Relaxed point defects in CaGe2O5 (P-1)

Each is one defect in a periodic cell, named by the atoms that it adds and removes. Nearby atoms may have rearranged, and its site needn't be the most stable one. Unless it was free, the lattice is the bulk crystal's, which may come from another functional.

Na in place of one Ca atom (Ca9Ge20NaO50, charge +1), loosely relaxed in r2SCAN:
80
Lattice="-0.166 7.5988 -6.3413 0.797 8.3054 6.3053 9.2472 5.3055 0.0022" pbc="T T T"
O 1.466 8.635 -6.015
O 0.018 6.741 -4.854
Ca 5.698 10.705 -4.929
Ge 2.666 8.675 -4.691
O 6.777 12.65 -3.874
O 2.862 7.197 -3.742
O 7.657 10.132 -3.727
O 2.259 9.988 -3.603
Ge 2.95 11.725 -3.21
Ge 8.408 11.81 -3.232
O 3.745 13.44 -2.768
O 0.819 5.676 -2.676
O 5.27 8.154 -2.713
O 4.664 10.982 -2.664
O 9.139 13.483 -2.724
O 8.375 16.257 -2.569
Ge 0.969 4.227 -1.674
Ge 4.776 9.514 -1.706
Ge 3.299 14.787 -1.741
Ge 8.621 14.781 -1.652
O 3.73 6.271 -1.553
O 2.149 11.552 -1.565
O 7.542 11.66 -1.624
Ca 7.151 7.533 -1.461
Ca 1.842 7.554 -1.522
Ca 9.464 18.048 -1.514
Ca 5.613 12.821 -1.438
O 5.895 16.94 -1.445
O 8.669 9.231 -0.892
O 1.806 14.372 -0.864
O 4.958 3.899 -0.741
O 3.335 9.195 -0.735
O 7.137 14.481 -0.734
O 2.26 4.23 -0.464
O 6.077 9.553 -0.487
O 0.659 9.49 -0.428
O 4.495 14.795 -0.435
Ge 7.648 10.589 -0.175
Ge 0.823 15.737 -0.192
Ge 3.814 5.297 -0.029
Ge 2.232 10.602 -0.025
Ge 6.058 15.9 0.034
O 5.422 6.467 0.397
O 3.845 11.68 0.393
O 7.637 16.975 0.417
O 9.17 11.557 0.477
O 2.702 6.706 0.697
O 1.154 12.019 0.7
O 6.629 11.892 0.754
O 4.982 17.299 0.774
O 7.795 7.754 1.009
Ca 4.157 8.41 1.433
Ca 2.711 13.651 1.411
Ca 8.091 13.667 1.416
Na 0.635 3.122 1.493
O 3.944 4.336 1.503
O 7.653 9.211 1.471
O 2.325 9.67 1.535
O 6.181 14.884 1.527
Ge 5.109 11.651 1.64
Ge 8.925 17.025 1.629
Ge 1.252 6.365 1.653
Ge 6.53 6.591 1.763
O 5.264 10.185 2.602
O 9.064 15.573 2.627
O 1.446 4.943 2.653
O 0.765 7.75 2.658
O 4.634 12.996 2.675
O 5.941 7.722 2.959
Ge 5.345 14.728 3.131
Ge 1.482 9.472 3.152
Ge 6.857 9.368 3.301
O 7.656 11.095 3.525
O 2.23 11.145 3.647
O 3.157 8.674 3.711
O 7.047 13.938 3.678
Ge 7.222 12.457 4.608
O 9.854 14.582 4.833
Ca 4.138 10.536 4.937
O 8.543 12.472 5.819

Na in place of one Ca atom (Ca9Ge20NaO50, charge +3, atomic moments summing to 1.7 μB), loosely relaxed in r2SCAN:
80
Lattice="-0.166 7.5988 -6.3413 0.797 8.3054 6.3053 9.2472 5.3055 0.0022" pbc="T T T"
O 1.65 9.19 -5.468
Ge 3.035 8.015 -5.122
O 0.109 6.752 -4.871
Ca 5.699 10.752 -4.819
O 1.997 9.744 -4.259
O 7.736 10.127 -3.724
O 6.748 12.585 -3.715
O 2.896 7.168 -3.635
Ge 8.462 11.828 -3.223
Ge 3.014 11.987 -3.083
O 5.335 8.144 -2.709
O 9.21 13.497 -2.747
O 0.83 5.688 -2.61
O 4.624 10.981 -2.614
O 8.371 16.249 -2.617
O 3.765 13.564 -2.492
Ge 4.823 9.489 -1.683
O 2.063 11.285 -1.735
Ge 8.683 14.784 -1.693
Ge 0.951 4.231 -1.612
O 7.615 11.661 -1.603
Ge 2.97 14.88 -1.63
O 3.744 6.237 -1.529
Ca 1.849 7.508 -1.451
Ca 7.283 7.55 -1.475
O 5.804 16.687 -1.549
Ca 9.402 17.975 -1.494
Ca 5.71 12.817 -1.436
O 1.423 14.446 -0.975
O 8.695 9.235 -0.75
O 4.861 3.857 -0.682
O 3.373 9.144 -0.74
O 7.195 14.509 -0.738
O 2.259 4.208 -0.434
O 0.67 9.48 -0.412
O 6.118 9.543 -0.447
Ge 7.658 10.653 -0.121
O 3.872 15.024 -0.08
Ge 3.777 5.28 0.02
Ge 2.277 10.544 -0.049
Ge 6.387 16.029 0.025
O 3.831 11.7 0.337
O 7.819 17.076 0.333
O 5.342 6.326 0.462
O 9.181 11.65 0.497
O 8.125 6.679 0.637
O 1.22 11.993 0.623
O 2.712 6.696 0.736
O 6.579 12.014 0.67
O 5.179 17.315 0.752
Ca 4.238 8.348 1.411
Ca 8.095 13.675 1.429
O 6.103 14.917 1.446
Na 0.292 3.204 1.457
O 2.395 9.666 1.533
O 3.871 4.312 1.612
Ge 6.689 6.39 1.6
O 7.709 9.746 1.56
Ge 5.112 11.655 1.582
Ca 2.652 13.499 1.597
Ge 9.049 17.047 1.64
Ge 1.25 6.417 1.682
O 6.229 7.814 2.52
O 5.241 10.216 2.595
O 9.082 15.573 2.597
O 1.474 5.02 2.719
O 0.773 7.805 2.667
O 4.705 12.968 2.699
Ge 1.528 9.491 3.129
Ge 6.865 9.394 3.235
Ge 5.398 14.712 3.186
O 2.198 11.255 3.55
O 3.201 8.714 3.722
O 7.601 11.091 3.661
O 7.078 13.944 3.691
Ge 7.081 12.466 4.644
Ca 4.201 10.645 4.714
O 0.857 9.349 4.865
O 8.293 12.437 5.949
Ge 9.767 13.469 6.207

Na in place of one Ca atom (Ca9Ge20NaO50, charge +2, atomic moments summing to 0.9 μB), loosely relaxed in r2SCAN:
80
Lattice="-0.166 7.5988 -6.3413 0.797 8.3054 6.3053 9.2472 5.3055 0.0022" pbc="T T T"
O 1.527 9.118 -5.781
Ge 2.956 8.159 -5.075
O 0.088 6.766 -4.814
Ca 5.703 10.754 -4.839
O 1.923 9.608 -4.422
O 7.724 10.113 -3.753
O 2.904 7.159 -3.662
O 6.737 12.565 -3.703
Ge 8.435 11.785 -3.188
Ge 3.006 11.989 -3.088
O 5.327 8.155 -2.712
O 9.155 13.445 -2.654
O 0.825 5.66 -2.622
O 4.594 10.962 -2.636
O 8.414 16.254 -2.619
O 3.759 13.54 -2.438
Ge 4.804 9.485 -1.677
O 2.044 11.28 -1.744
Ge 8.657 14.807 -1.668
Ge 0.959 4.209 -1.611
O 7.576 11.544 -1.583
Ge 3.037 14.903 -1.58
O 5.87 16.789 -1.573
O 3.766 6.266 -1.538
Ca 9.406 18.025 -1.509
Ca 1.829 7.483 -1.44
Ca 7.259 7.552 -1.446
Ca 5.719 12.784 -1.444
O 1.511 14.467 -0.852
O 7.146 14.51 -0.761
O 4.887 3.886 -0.671
O 3.341 9.143 -0.75
O 8.716 9.204 -0.748
O 2.299 4.242 -0.466
O 0.64 9.482 -0.383
O 6.081 9.535 -0.44
O 4.007 15.125 -0.083
Ge 3.805 5.311 0.014
Ge 2.257 10.545 -0.05
Ge 7.677 10.593 -0.016
Ge 6.307 16.022 0.003
O 3.821 11.703 0.329
O 7.789 17.044 0.323
O 9.228 11.687 0.417
O 5.363 6.356 0.466
O 1.21 11.994 0.625
O 2.733 6.714 0.741
O 8.119 6.684 0.675
O 6.585 12.02 0.675
O 5.175 17.343 0.752
Ca 4.261 8.372 1.425
Ca 8.104 13.674 1.426
Na 0.288 3.156 1.478
O 2.386 9.661 1.531
O 7.733 9.675 1.548
O 6.173 14.935 1.471
O 3.899 4.364 1.616
Ge 6.683 6.409 1.649
Ge 5.109 11.667 1.576
Ca 2.653 13.533 1.561
Ge 9.02 17.019 1.614
Ge 1.249 6.417 1.654
O 5.239 10.228 2.58
O 9.088 15.571 2.604
O 1.483 5.028 2.707
O 6.183 7.746 2.662
O 0.777 7.785 2.671
O 4.691 12.987 2.68
Ge 1.527 9.479 3.138
Ge 6.915 9.417 3.155
Ge 5.404 14.724 3.156
O 2.219 11.223 3.573
O 3.2 8.702 3.717
O 7.624 11.131 3.657
O 7.076 13.958 3.701
Ca 4.226 10.639 4.738
Ge 7.115 12.48 4.655
O 0.796 9.315 4.84
O 8.341 12.443 5.952
Ge 9.794 13.506 6.251

Na in place of one Ca atom (Ca21Ge44NaO110, charge -1), relaxed in r2SCAN:
176
Lattice="0.963 0.7065 12.6466 12.4414 -5.2956 0.0319 -1.7631 12.8994 -6.3562" pbc="T T T"
O 6.848 8.695 -5.934
O 4.178 9.016 -5.607
Ca 0.266 10.69 -4.903
O 10.819 6.659 -4.765
Ge 2.691 8.698 -4.706
Ge 8.146 8.71 -4.704
O 2.86 7.244 -3.728
O 8.288 7.249 -3.721
O 2.209 10.043 -3.675
O 9.233 4.744 -3.65
Ge -0.88 6.441 -3.167
Ge 4.547 6.456 -3.17
Ge 9.966 6.457 -3.159
O 6.875 2.859 -2.666
O -0.146 8.154 -2.683
O 5.28 8.167 -2.689
O 0.802 5.651 -2.618
O 6.234 5.661 -2.615
O -0.79 10.956 -2.634
Ge -0.624 9.503 -1.657
Ge 4.794 9.508 -1.652
Ge 0.96 4.194 -1.622
Ge 6.398 4.206 -1.635
O 9.105 6.239 -1.554
O 3.709 6.269 -1.559
O 2.092 11.549 -1.579
O 5.283 0.95 -1.543
O 10.703 0.95 -1.53
Ca 1.797 7.509 -1.457
Ca 7.23 7.534 -1.468
Ca 3.378 2.218 -1.43
Ca 8.821 2.216 -1.433
O 11.886 -1.399 -0.762
O 4.916 3.886 -0.733
O 10.331 3.888 -0.723
O 3.309 9.188 -0.748
O 9.241 -1.093 -0.363
O 2.276 4.217 -0.441
O 7.668 4.205 -0.389
O 0.647 9.505 -0.413
O 6.066 9.509 -0.408
Ge 0.018 0.025 0.011
Ge 5.416 0.003 0.013
Ge 10.859 -0.017 0.028
Ge 3.823 5.296 -0.014
Ge 9.249 5.3 0.002
Ge 2.228 10.601 -0.025
O 1.637 1.032 0.329
O 7.003 1.098 0.405
O -0.008 6.397 0.368
O 5.411 6.397 0.388
O 10.831 6.395 0.388
O 11.377 -3.882 0.739
O 4.34 1.409 0.745
O 9.762 1.419 0.74
O 2.741 6.705 0.719
O 8.169 6.716 0.728
O 1.147 12.013 0.7
Ca 4.249 8.372 1.44
Ca 9.679 8.387 1.439
Ca 7.465 -2.217 1.468
Na 0.409 3.072 1.505
Ca 5.843 3.075 1.46
Ca 11.275 3.066 1.464
O 3.96 4.352 1.543
O 2.369 9.66 1.532
O 5.562 -0.95 1.562
O 10.98 -0.944 1.572
Ge 2.829 1.115 1.633
Ge 8.282 1.097 1.646
O 9.389 4.358 1.558
Ge 1.253 6.365 1.623
Ge 6.683 6.4 1.63
Ge -0.339 11.692 1.601
O 3.026 -0.355 2.604
O 8.441 -0.353 2.628
O 6.85 4.946 2.607
O 1.429 4.95 2.634
O 0.785 7.74 2.639
O -0.173 10.238 2.579
O 5.25 10.246 2.591
O -0.817 13.041 2.624
O 9.406 -2.862 2.698
O 2.387 2.419 2.712
O 7.802 2.448 2.677
O 6.203 7.748 2.66
Ge 3.08 4.134 3.14
Ge 1.511 9.444 3.138
Ge 6.94 9.459 3.149
Ge 4.702 -1.142 3.166
Ge 10.153 -1.15 3.171
Ge 8.534 4.157 3.165
O 3.848 5.854 3.645
O 2.24 11.158 3.633
O 12.457 -4.749 3.707
O 6.389 -1.937 3.729
O 5.442 0.562 3.662
O 10.859 0.582 3.664
O 4.795 3.367 3.716
O 10.216 3.372 3.73
O 9.266 5.867 3.652
O 3.196 8.658 3.7
O 8.62 8.664 3.704
O 11.799 -1.901 3.796
Ge 11.984 -3.379 4.706
Ge 4.958 1.912 4.687
Ge 10.385 1.915 4.704
Ge 3.365 7.198 4.672
Ge 8.794 7.214 4.688
O 0.658 9.242 4.749
O 9.273 -1.346 4.782
O 2.269 3.956 4.779
O 7.682 3.957 4.777
Ca 0.376 5.229 4.842
O 6.087 9.257 4.759
Ca 1.972 -0.062 4.858
Ca 7.393 -0.07 4.873
Ca 5.786 5.227 4.866
Ca 11.214 5.236 4.878
Ca 4.19 10.526 4.852
O 10.498 -3.708 5.62
O 3.483 1.59 5.604
O 8.897 1.598 5.606
O 1.883 6.894 5.588
O 7.302 6.897 5.585
O 0.275 12.182 5.561
O 0.813 1.906 5.927
O 6.233 1.914 5.933
O 4.64 7.214 5.917
O 10.061 7.206 5.933
O 11.653 1.916 5.953
Ge 9.418 -2.292 6.335
Ge 2.392 3.004 6.321
Ge 7.815 3.008 6.331
Ge 0.799 8.303 6.309
Ge 6.227 8.311 6.314
O 5.574 -1.201 6.725
O 10.989 -1.192 6.745
O 3.98 4.102 6.723
O 9.401 4.102 6.726
O 2.382 9.403 6.696
O -0.281 9.718 7.033
O 8.331 -0.88 7.066
O 1.312 4.418 7.052
O 6.739 4.422 7.059
Ca 4.418 0.782 7.781
Ca 9.841 0.786 7.79
Ca 2.818 6.079 7.779
Ca 8.256 6.096 7.769
O 9.548 -3.24 7.894
O 2.531 2.058 7.875
O 7.948 2.059 7.885
O 0.933 7.36 7.866
O 6.357 7.359 7.866
Ge 6.847 -1.199 7.968
Ge 12.266 -1.194 7.982
Ge 5.253 4.105 7.963
Ge 10.675 4.103 7.969
O 5.416 2.648 8.939
O 10.838 2.65 8.947
O 12.432 -2.653 8.951
O 6.366 0.146 9.001
O 11.783 0.156 9.004
O 4.777 5.452 8.994
Ge 1.678 1.855 9.483
Ge 7.098 1.857 9.496
O 9.433 -1.734 9.993
O 3.364 1.055 10.031
O 8.781 1.063 10.049
O 2.404 3.559 9.977
Ge 3.525 -0.392 11.023
Ge 8.949 -0.392 11.03
O 0.818 1.63 11.075
Ca 11.387 -2.372 11.241
O 7.458 -0.706 11.924
O 4.809 -0.403 12.256
